Relaxed surfaces of Pd3P3Se2As (Pbcn)

Miller indices refer to the conventional cell with roughly a = 13.3 Å, b = 17.6 Å, c = 5.9 Å. A slab's termination, or an adsorbate's site, needn't be the most stable one. Unless it was free, the lattice is the bulk crystal's, which may come from another functional.

A (100) slab with H added as an adsorbate (As8HP24Pd24Se16), relaxed in r2SCAN with the first 48 atoms held:
73
Lattice="5.96 0 0 0 17.8274 0 0 0 24.8901" pbc="T T F"
Se 2.75 0.766 5.922
Se 5.73 17.061 5.922
Se 5.757 5.179 5.974
Se 2.777 12.648 5.974
As 2.816 6.68 6.084
As 5.796 11.148 6.084
Pd 5.032 1.536 6.588
Pd 2.069 4.405 6.596
Pd 5.049 13.422 6.596
Pd 2.052 16.291 6.588
Pd 5.017 7.474 6.678
Pd 2.037 10.353 6.678
P 1.274 2.216 6.891
P 4.263 3.715 6.903
P 1.271 8.173 6.935
P 4.251 9.654 6.935
P 1.283 14.113 6.903
P 4.254 15.611 6.891
P 1.678 2.256 9.053
P 4.663 3.741 9.068
P 1.724 8.18 9.069
P 4.704 9.647 9.069
P 1.683 14.086 9.068
P 4.658 15.572 9.053
Pd 3.943 7.506 9.48
Pd 0.963 10.321 9.48
Pd 3.859 1.614 9.641
Pd 0.881 4.397 9.556
Pd 3.861 13.431 9.556
Pd 0.879 16.213 9.641
Se 3.185 5.186 10.025
Se 0.205 12.642 10.025
Se 0.237 0.789 10.073
As 0.239 6.734 10.114
As 3.219 11.093 10.114
Se 3.217 17.039 10.073
As 3.219 2.179 12.276
Se 3.217 8.125 12.317
Se 0.237 9.702 12.317
As 0.239 15.648 12.276
Se 0.205 3.728 12.365
Se 3.185 14.1 12.365
Pd 0.879 7.299 12.749
Pd 3.859 10.528 12.749
Pd 3.861 4.517 12.834
Pd 0.881 13.311 12.834
Pd 0.963 1.407 12.91
Pd 3.943 16.42 12.91
P 4.701 0.729 13.344
P 1.685 5.169 13.323
P 4.66 6.655 13.336
P 1.682 11.168 13.329
P 4.662 12.657 13.332
P 1.737 17.101 13.328
P 4.279 0.714 15.494
P 1.296 5.183 15.491
P 4.264 6.682 15.499
P 1.282 11.104 15.491
P 4.264 12.595 15.504
P 1.264 17.106 15.455
Pd 2.057 1.429 15.75
Pd 5.065 4.496 15.799
Pd 2.064 7.361 15.81
Pd 5.042 10.43 15.814
Pd 2.064 13.269 15.845
Pd 5.062 16.369 15.801
As 5.81 2.229 16.344
As 2.81 15.572 16.274
Se 2.795 3.725 16.427
Se 5.742 8.127 16.475
Se 2.759 9.665 16.477
Se 5.755 14.05 16.486
H 2.544 15.829 17.747
